Relaxed surfaces of CsLaRu4As4 (P4/mmm)

Miller indices refer to the conventional cell with roughly a = 4.2 Å, c = 12.2 Å. A slab's termination, or an adsorbate's site, needn't be the most stable one. Unless it was free, the lattice is the bulk crystal's, which may come from another functional.

A (001) slab (8 As, 2 Cs, 2 La and 8 Ru atoms), relaxed in r2SCAN:
20
Lattice="5.901 0 0 0 5.901 0 0 0 28.9995" pbc="T T F"
Cs 0 0 8.528
As 2.95 0 10.55
As 0 2.95 10.55
Ru 1.48 1.48 11.804
Ru 4.421 1.48 11.804
Ru 1.48 4.421 11.804
Ru 4.421 4.421 11.804
As 0 0 12.968
As 2.95 2.95 12.977
La 2.95 0 14.5
La 0 2.95 14.5
As 0 0 16.023
As 2.95 2.95 16.031
Ru 1.471 1.471 17.195
Ru 4.43 1.471 17.195
Ru 1.471 4.43 17.195
Ru 4.43 4.43 17.195
As 2.95 0 18.45
As 0 2.95 18.45
Cs 2.95 2.95 20.471

A (001) slab with Cs beyond the crystal's formula (4 As, 2 Cs, 1 La and 4 Ru atoms), relaxed in r2SCAN:
11
Lattice="4.1726 0 0 0 4.1726 0 0 0 28.9995" pbc="T T F"
Cs 0 0 8.479
As 2.086 2.086 10.504
Ru 2.086 0 11.782
Ru 0 2.086 11.782
As 0 0 12.952
La 2.086 2.086 14.5
As 0 0 16.047
Ru 2.086 0 17.218
Ru 0 2.086 17.218
As 2.086 2.086 18.496
Cs 0 0 20.521

A (001) slab with As4LaRu4 beyond the crystal's formula (8 As, 1 Cs, 2 La and 8 Ru atoms), relaxed in r2SCAN:
19
Lattice="4.1726 0 0 0 4.1726 0 0 0 36.9051" pbc="T T F"
As 2.086 2.086 8.259
Ru 2.086 0 9.487
Ru 0 2.086 9.487
As 0 0 10.643
La 2.086 2.086 12.116
As 0 0 13.675
Ru 2.086 0 14.84
Ru 0 2.086 14.84
As 2.086 2.086 16.09
Cs 0 0 18.453
As 2.086 2.086 20.815
Ru 2.086 0 22.065
Ru 0 2.086 22.065
As 0 0 23.23
La 2.086 2.086 24.789
As 0 0 26.262
Ru 2.086 0 27.418
Ru 0 2.086 27.418
As 2.086 2.086 28.646
